Relaxed structures: amorphous Ge16S61Se23

A learned potential made each cell by melting and quenching, and DFT then relaxed it at 0 K.

A cell of the glass, with its volume free (Ge16S61Se23), relaxed in r2SCAN+rVV10:
100
Lattice="14.1588 0 0 0 14.1588 0 0 0 14.1588" pbc="T T T"
S 12.964 4.263 0.059
S 8.531 2.103 0.351
Se 9.001 4.193 0.406
Se 13.95 7.804 0.439
Se 4.9 9.199 0.529
S 7.619 7.109 0.584
Ge 11.59 7.716 0.647
Se 2.429 1.585 0.854
Se 8.986 12.634 0.959
Se 3.28 13.542 1.023
S 4.111 2.942 1.352
S 10.818 9.68 1.397
S 5.62 11.109 1.362
S 5.94 7.595 1.673
S 13.787 4.204 1.914
Se 13.123 13.063 1.96
S 2.672 6.31 2.052
Ge 0.419 6.319 2.168
S 10.935 6.345 2.313
S 0.697 11.746 2.453
S 7.691 13.629 2.462
S 2.331 12.867 2.905
S 11.965 9.71 3.104
S 3.18 7.641 3.511
Ge 3.922 2.983 3.574
S 11.807 13.209 3.735
Ge 11.941 7.568 3.873
S 11.393 2.39 3.98
S 1.778 3.041 4.148
Se 8.218 8.756 4.058
Se 7.307 12.251 4.102
S 4.834 1.034 4.181
S 14.056 6.962 4.236
S 5.185 4.663 4.41
S 7.879 6.611 4.514
S 12.29 0.744 4.793
Se 9.323 2.543 4.752
Ge 3.878 6.318 5.19
S 8.695 13.249 5.61
S 11.183 7.271 5.94
Ge 9.595 8.845 5.997
S 1.722 13.888 5.972
Ge 3.779 0.624 6.104
S 0.594 10.553 6.086
S 4.413 11.575 6.079
Ge 1.98 3.551 6.303
S 4.954 7.948 6.295
Ge 6.922 6.931 6.528
S 10.62 10.727 6.605
S 2.346 5.71 6.7
S 14.023 3.03 6.807
Ge 2.303 11.874 6.766
S 9.65 3.05 6.912
S 8.941 11.879 7.036
S 5.076 13.23 7.117
S 3.627 2.45 7.365
S 6.637 5.004 7.643
S 8.228 8.326 7.701
S 0.057 9.602 7.836
S 9.597 1.365 7.991
Se 13.169 13.358 8.304
S 7.524 1.179 8.46
Se 13.224 6.229 8.699
Ge 13.796 3.932 8.824
S 2.353 11.955 8.993
Ge 0.185 11.448 9.125
S 11.316 12.932 9.428
Se 9.474 5.881 9.593
S 1.664 3.766 9.735
Se 7.157 5.773 9.654
S 12.384 2.527 9.83
Se 7.484 13.559 9.776
Se 3.851 6.304 10.243
Se 3.799 9.475 10.675
S 9.58 3.951 10.802
Se 13.861 6.819 10.895
S 5.847 2.455 11.031
Ge 1.723 5.586 11.012
S 3.307 0.504 11.118
S 10.003 10.015 11.062
Se 1.197 0.733 11.21
S 13.838 11.027 11.244
S 11.511 3.739 11.272
Ge 12.162 12.493 11.435
Ge 7.102 0.692 11.768
Se 6.889 10.978 11.848
S 4.395 7.636 11.892
Se 4.474 11.265 11.923
S 4.155 2.2 12.107
Se 9.116 8.551 12.418
S 10.421 11.535 12.434
Se 9.26 1.256 12.564
S 12.689 0.111 12.746
S 10.723 7.062 12.852
S 0.323 3.521 13.037
S 1.875 4.861 13.141
S 0.472 13.905 13.177
S 5.895 14.033 13.481
S 7.34 5.45 13.583
Ge 6.967 12.102 13.948

A cell of the glass, with its volume free (Ge16S61Se23), relaxed in r2SCAN+rVV10:
100
Lattice="14.2094 0 0 0 14.2094 0 0 0 14.2094" pbc="T T T"
Se 7.946 0.815 0.365
S 14.203 3.078 0.519
Se 2.301 12.693 0.633
S 12.978 1.546 0.932
S 9.981 1.564 0.884
S 2.672 7.418 0.856
S 7.064 4.948 1.008
Se 0.9 8.736 1.012
S 2.204 5.452 1.185
Ge 9.262 4.786 1.442
S 10.34 6.747 1.636
S 11.218 12.747 1.678
Se 6.515 6.904 1.903
Ge 5.321 12.309 2.071
Se 9.788 11.146 2.182
S 3.529 13.637 2.227
S 4.8 10.147 2.33
Se 14.155 0.402 2.504
Ge 1.749 5.213 3.404
S 6.856 13.32 3.358
S 9.598 4.033 3.533
Ge 12.397 13.359 3.507
S 14.119 3.957 3.689
S 8.281 2.469 3.78
Se 8.354 11.785 3.91
S 7.217 6.945 3.973
S 6.398 3.162 4.059
S 1.587 7.323 4.083
S 3.685 10.292 4.075
S 13.527 11.715 4.473
S 10.823 0.334 4.662
S 3.06 3.954 4.747
Se 12.293 6.663 4.947
Ge 1.114 3.029 5.345
Se 5.678 6.126 5.346
Se 11.682 10.606 5.33
S 4.536 9.085 5.43
Se 1.105 0.654 5.461
S 11.795 1.909 5.512
Se 9.385 8.903 5.643
Ge 0.228 7.139 5.848
S 6.427 4.123 5.895
S 6.148 10.326 6.152
Se 5.107 0.959 6.446
S 0.727 9.187 6.647
Ge 10.842 7.314 6.694
S 7.519 9.255 7.069
Se 2.663 12.18 7.056
Se 8.209 13.58 7.224
S 12.436 1.189 7.337
S 0.229 3.892 7.253
S 9.797 5.422 7.26
S 1.15 5.703 7.347
Ge 12.932 9.915 7.272
S 6.046 13.352 7.338
Ge 2.061 0.221 7.602
S 3.765 1.628 8.054
S 11.986 8.204 8.393
S 12.949 11.791 8.459
S 9.305 2.204 8.612
Se 11.462 2.387 8.936
S 2.502 11.243 9.057
S 8.79 0.298 9.159
Ge 9.186 5.974 9.321
S 0.775 0.217 9.431
S 5.256 8.765 9.433
S 9.033 8.175 9.59
Ge 0.579 12.2 9.683
S 7.053 5.48 9.846
S 8.345 11.215 10.102
S 0.596 7.081 10.243
Ge 6.979 7.658 10.323
S 2.208 4.16 10.431
S 5.824 2.265 10.686
Se 10.746 5.103 10.878
S 6.589 11.884 10.89
Se 2.448 6.185 11.206
S 0.433 8.815 11.222
S 0.655 3.209 11.312
Ge 5.488 9.94 11.334
Se 3.769 13.634 11.276
S 9.676 10.68 11.591
S 11.497 13.723 11.662
S 7.411 2.713 11.871
S 0.257 11.789 11.881
Se 4.193 1.6 12.039
S 8.155 0.865 12.391
S 6.745 8.42 12.412
S 3.552 10.255 12.382
S 9.621 6.049 12.544
Se 13.461 13.631 12.617
Se 10.042 12.471 12.79
Se 1.477 2.378 13.227
Ge 4.003 12.298 13.213
S 13.185 6.102 13.303
Ge 13.807 8.256 13.278
S 11.782 9.166 13.695
Ge 11.209 7.004 13.811
S 10.117 3.353 14.128
S 6.024 12.354 14.162

A cell of the glass, with its volume free (Ge16S61Se23), relaxed in r2SCAN+rVV10:
100
Lattice="14.2437 0 0 0 14.2437 0 0 0 14.2437" pbc="T T T"
S 2.466 11.289 0.14
Se 12.696 3.3 0.311
S 2.129 0.524 0.464
S 10.482 11.459 0.495
Ge 4.555 10.729 0.668
S 2.164 2.539 0.767
S 8.65 2.587 0.78
S 0.181 6.87 0.809
Se 0.151 13.967 1.068
Se 7.415 0.819 1.263
Ge 12.459 7.852 1.264
S 6.024 12.124 1.638
S 10.283 13.126 1.595
Ge 13.388 5.09 1.708
Se 5.371 1.76 1.993
S 11.718 2.195 1.991
S 8.15 9.047 2.082
S 9.892 3.062 2.342
S 11.505 6.147 2.326
Se 4.512 9.069 2.339
S 7.374 5.557 2.54
S 12.596 9.725 2.488
Se 3.409 5.8 2.744
Ge 6.456 10.3 2.862
S 0.373 4.323 3.489
S 1.611 11.249 3.549
Ge 7.901 7.459 3.632
Se 9.96 12.625 3.753
S 1.503 5.951 3.908
S 1.296 9.258 3.882
S 5.336 1.692 4.174
S 6.751 4.489 4.179
S 13.507 9.036 4.173
S 7.825 12.874 4.308
S 13.17 13.496 4.525
S 4.325 14.109 4.504
Ge 4.993 5.873 4.567
S 9.879 7.464 4.702
S 7.064 11.074 4.898
S 0.779 0.048 5.01
S 6.153 7.785 5.032
Se 11.31 4.573 5.468
Ge 1.486 12.219 5.569
Se 12.516 2.469 5.681
S 2.79 3.976 6.136
S 12.57 12.773 6.318
S 9.309 2.014 6.393
S 3.79 5.751 6.446
Se 9.363 8.694 6.461
S 14.003 11.287 6.7
Ge 4.302 13.79 6.713
S 3.302 11.803 6.819
Se 9.592 4.16 6.965
S 11.14 1.422 7.053
Se 6.205 3.035 7.317
S 13.594 7.148 7.373
S 6.415 13.682 7.385
Ge 3.882 2.903 7.772
S 3.022 0.854 8.011
S 10.031 7.363 8.089
Se 14.066 3.962 8.543
S 0.576 6.086 8.558
Se 6.439 6.885 8.61
Se 12.017 8.184 8.601
S 8.86 11.601 8.581
Ge 6.711 12.164 8.98
S 7.142 8.842 9.064
Se 5.311 10.245 9.107
S 11.962 13.168 9.447
Se 6.829 2.362 9.482
Se 0.245 10.002 9.517
S 3.514 4.156 9.579
S 13.846 13.794 9.778
S 10.613 3.262 10.457
Ge 5.522 4.035 10.548
S 6.364 6.09 10.738
Ge 9.024 12.189 10.745
Ge 14.095 3.377 10.841
Ge 0.534 11.994 10.796
S 2.767 12.333 10.925
S 7.006 13.124 10.992
Se 10.659 13.82 11.201
S 12.183 2.236 11.256
S 0.409 8.789 11.373
S 1.453 1.902 11.479
Se 9.654 6.363 11.513
Se 2.568 8.469 11.689
S 9.681 4.22 12.03
Se 11.742 7.286 12.035
S 9.135 10.323 11.989
S 0.277 4.953 12.373
Ge 3.188 10.655 12.352
S 5.256 3.557 12.737
S 5.33 10.304 12.842
Se 13.58 11.573 12.825
Ge 1.915 3.488 12.966
S 3.696 4.882 12.952
S 13.234 13.676 13.474
S 11.362 8.632 13.735
S 8.609 11.169 13.754

A cell of the glass, with its volume free (Ge16S61Se23), relaxed in r2SCAN+rVV10:
100
Lattice="14.0907 0 0 0 14.0907 0 0 0 14.0907" pbc="T T T"
Se 4.021 5.938 0.133
S 2.137 7.039 0.154
S 2.271 11.361 0.18
S 3.935 0.909 0.32
S 0.857 2.188 0.381
S 9.884 0.76 0.676
Se 5.742 9.015 0.76
Ge 6.046 11.353 0.899
S 8.281 11.554 0.945
Ge 0.512 4.364 0.982
S 13.517 12.85 1.313
S 2.409 1.495 1.533
S 12.46 4.276 1.611
S 12.197 11.305 1.666
Ge 7.53 2.466 1.765
S 8.756 6.794 1.792
S 1.273 12.132 1.807
Ge 8.638 13.486 1.997
Se 6.039 4.188 2.439
S 6.819 0.511 2.612
S 9.357 3.234 2.807
Se 1.783 5.171 2.797
S 5.04 12.177 2.766
Ge 8.156 5.075 3.11
Ge 5.74 8.915 3.144
Ge 12.884 3.357 3.596
Se 4.035 10.447 3.721
S 12.292 1.212 3.771
S 13.96 9.474 3.753
Se 12.166 8.203 3.894
S 7.806 9.436 3.938
S 9.723 12.882 3.89
S 5.079 6.955 4.009
Se 1.123 3.287 4.077
S 11.471 4.638 4.795
S 1.159 8.513 5.047
S 3.435 0.721 5.085
S 8.546 6.012 5.094
Se 0.777 12.682 5.054
S 9.11 0.192 5.245
Ge 11.048 1.307 5.612
Ge 6.516 6.631 5.727
S 7.359 10.107 5.772
S 1.565 0.495 5.919
S 11.749 8.587 6.047
S 5.773 12.711 6.194
S 4.972 0.561 6.396
S 10.989 3.437 6.383
S 6.791 3.303 6.499
Ge 13.792 7.95 6.722
Se 11.742 12.159 6.835
S 5.585 4.913 6.89
Se 13.896 5.6 6.86
Se 14.023 11.64 6.954
Se 6.934 8.386 7.236
Se 3.303 7.204 7.441
Se 3.047 10.862 7.429
Se 11.92 0.315 7.584
S 2.439 3.372 7.951
Ge 1.784 5.507 8.126
S 6.411 12.231 8.072
Se 8.216 3.064 8.156
Ge 2.28 8.976 8.647
S 0.06 8.789 8.786
S 11.198 5.918 8.93
Se 12.918 2.971 9.109
Ge 4.501 11.613 9.143
S 9.186 10.521 9.215
S 9.204 6.054 9.503
S 7.319 1.691 9.716
Se 8.63 14.06 9.667
S 10.84 9.423 9.777
S 4.117 13.635 10.069
Ge 1.948 3.389 10.152
S 5.043 3.909 10.182
S 12.205 4.815 10.297
S 1.59 5.587 10.342
Se 12.526 12.327 10.444
S 4.781 9.838 10.52
S 0.126 2.162 10.671
Ge 9.711 7.79 10.84
S 2.819 9.298 10.793
S 10.384 0.846 10.894
S 8.273 10.759 11.014
S 3.767 2.669 11.251
S 2.532 13.353 11.331
S 7.791 8.789 11.513
S 6.134 4.902 11.579
S 13.974 11.55 11.853
S 11.087 13.402 11.925
Se 5.057 6.704 12.195
S 11.095 7.055 12.454
S 13.213 9.814 12.714
Se 9.997 5.215 13.049
S 5.605 12.377 13.048
S 0.641 5.887 13.419
Ge 3.494 13.032 13.365
Se 8.298 1.854 13.67
Se 11.453 10.537 13.807
S 8.234 6.061 14.046

A cell of the glass, with its volume free (Ge16S61Se23), relaxed in r2SCAN+rVV10:
100
Lattice="14.2031 0 0 0 14.2031 0 0 0 14.2031" pbc="T T T"
S 5.979 5.213 0.047
Se 7.15 7.068 0.189
S 8.301 12.351 0.336
Se 3.545 10.46 0.756
S 2.377 12.378 0.829
S 7.366 10.649 0.967
S 12.022 12.814 1.336
Se 2.929 4.965 1.605
S 6.565 4.128 1.709
S 13.078 11.032 1.711
S 5.917 13.641 1.911
S 0.917 4.201 2.122
S 6.148 7.735 2.08
S 13.853 1.094 2.578
S 1.866 12.31 2.83
S 14.054 5.754 2.917
S 12.344 13.932 2.972
S 6.474 1.016 3.08
Ge 6.959 5.902 3.07
S 9.198 6.167 3.087
S 2.974 1.74 3.333
Ge 1.429 0.165 3.613
S 11.05 3.032 3.605
Se 9.853 11.175 3.71
Se 11.452 8.018 4.147
Se 7.746 11.906 4.313
S 3.624 7.952 4.39
Ge 4.742 1.026 4.507
Ge 9.624 4.494 4.47
S 13.53 8.487 4.752
S 7.594 3.573 4.927
S 2.73 4.975 5.14
Ge 0.476 5.398 5.057
S 6.471 5.292 5.168
Se 3.702 9.961 5.186
S 4.372 13.178 5.336
Se 10.162 9.481 5.399
S 1.602 10.63 5.514
Se 8.149 13.811 5.635
Ge 11.914 3.138 5.686
S 0.719 13.918 5.69
S 14.1 3.405 5.909
S 3.494 6.611 6.029
S 14.005 7.181 6.261
S 10.714 4.897 6.39
Se 5.093 2.221 6.546
S 11.55 1.137 6.596
Ge 2.726 13.837 6.685
S 3.017 1.828 7.159
Se 8.701 12.86 7.699
Ge 1.529 10.723 7.763
S 2.447 8.769 8.258
S 5.944 9.028 8.433
S 2.668 12.518 8.484
S 8.534 1.904 8.569
S 13.654 10.763 8.642
Ge 10.738 1.509 8.65
S 8.873 7.536 8.723
S 6.831 7.252 8.823
Se 6.679 12.315 8.766
Se 8.44 4.103 8.921
S 13.355 14.112 9.63
S 11.747 3.181 9.742
S 11.319 13.839 9.785
S 4.922 0.885 9.89
S 1.084 2.934 10.046
S 9.985 10.234 10.185
Ge 3.171 9.076 10.309
Se 5.397 9.911 10.4
S 6.418 13.807 10.407
S 9.582 8.199 10.52
Ge 13.387 1.929 10.599
Se 13.452 7.837 10.66
Ge 14.113 10.098 10.758
S 7.691 4.509 10.937
S 3.128 6.924 10.865
S 3.352 0.257 11.122
S 8.784 11.405 11.283
S 1.989 10.564 11.438
Ge 2.32 2.157 11.722
S 9.389 4.984 12.066
S 13.046 11.431 12.227
Se 8.53 0.921 12.306
S 3.805 3.708 12.282
S 0.487 5.051 12.878
S 3.66 7.116 12.862
Ge 13.736 7.053 12.891
Se 13.167 1.8 12.967
Se 6.529 1.731 13.243
Se 9.958 11.76 13.229
S 1.087 1.229 13.342
Ge 2.623 5.23 13.466
S 10.023 1.999 13.606
Se 10.84 8.747 13.694
S 9.233 3.877 13.777
Se 5.561 10.511 13.827
Se 11.714 6.554 13.997
Ge 12.888 9.983 13.957
S 0.461 8.643 14.147
Se 5.057 0.168 14.191

A cell of the glass, with its volume free (Ge16S61Se23), relaxed in r2SCAN+rVV10:
100
Lattice="14.1809 0 0 0 14.1809 0 0 0 14.1809" pbc="T T T"
S 13.158 4.293 0.069
Ge 1.03 5.175 0.087
Ge 2.189 13.178 0.101
S 5.836 5.589 0.22
S 2.297 10.939 0.379
Se 11.937 7.851 0.554
S 13.804 9.123 0.714
Se 9.192 9.462 0.927
S 7.553 6.39 1.036
Ge 10.397 1.968 1.162
S 7.071 10.035 1.216
Se 8.606 0.431 1.549
S 3.867 10.898 1.7
S 1.422 6.365 1.949
Se 12.426 1.215 2.168
Ge 6.672 8.072 2.26
Se 1.866 14.074 2.252
S 10.051 3.792 2.431
Se 11.851 11.4 2.386
S 13.511 9.897 2.545
S 4.536 7.513 2.598
S 5.701 13.57 2.81
S 10.108 10.169 2.859
Ge 3.653 12.727 3.022
S 2.232 4.837 3.1
S 0.87 3.358 3.168
Se 9.499 13.501 3.409
Ge 11.651 2.865 3.695
S 7.607 8.196 4.305
Se 13.401 4.281 4.421
S 2.342 9.48 4.508
Ge 4.305 8.378 4.648
Ge 5.999 0.099 4.92
S 7.168 1.988 4.863
Ge 9.122 0.899 5.135
S 11.121 8.037 5.087
Se 6.213 9.74 5.065
S 3.384 12.454 5.235
S 3.892 0.221 5.729
S 10.809 2.246 5.686
Se 0.321 6.935 5.824
S 0.225 1.035 5.897
S 4.194 6.632 6.044
S 12.199 12.474 6.037
S 7.198 12.714 6.056
S 11.326 6.377 6.219
Se 1.248 9.013 6.362
Se 10.352 9.705 6.419
S 2.44 3.693 6.687
S 9.342 5.924 6.79
S 8.734 13.775 6.925
Ge 13.775 13.515 7.207
S 11.986 10.806 7.326
Ge 0.747 2.496 7.531
Ge 1.248 5.451 7.454
S 1.312 12.115 7.656
S 4.926 2.107 7.95
S 6.051 3.975 8.12
Ge 4.116 7.564 8.078
S 13.676 4.24 8.198
S 4.08 9.792 8.327
S 9.813 5.289 8.684
S 6.103 0.697 8.751
S 9.196 3.355 8.838
S 7.648 10.729 8.965
S 13.153 0.396 9.094
S 6.108 7.257 9.107
Se 2.336 6.539 9.26
S 0.864 1.179 9.389
S 7.305 3.691 9.647
S 12.51 8.151 9.639
Ge 5.911 9.429 9.605
S 10.536 8.32 9.722
Se 1.386 12.152 9.864
S 7.668 11.987 10.592
Se 1.186 9.973 10.671
S 2.896 3.196 10.779
Ge 5.544 0.963 10.918
Se 13.138 9.666 11.23
S 4.802 3.036 11.42
S 10.889 12.812 11.37
Se 3.995 13.444 11.464
S 9.976 7.477 11.619
S 11.038 5.769 11.758
Se 5.717 9.814 11.957
Se 9.252 11.359 11.974
S 7.351 0.623 12.223
Se 5.632 6.27 12.309
S 4.375 8.092 12.326
S 1.755 2.474 12.359
S 0.674 6.649 12.596
S 0.602 13.534 12.75
S 10.476 2.463 13.141
Se 8.721 3.777 13.102
Ge 12.729 6.22 13.213
S 11.597 13.473 13.152
S 13.264 12.357 13.599
S 4.169 13.956 13.638
Se 7.064 2.195 13.725
Se 2.623 3.422 14.133
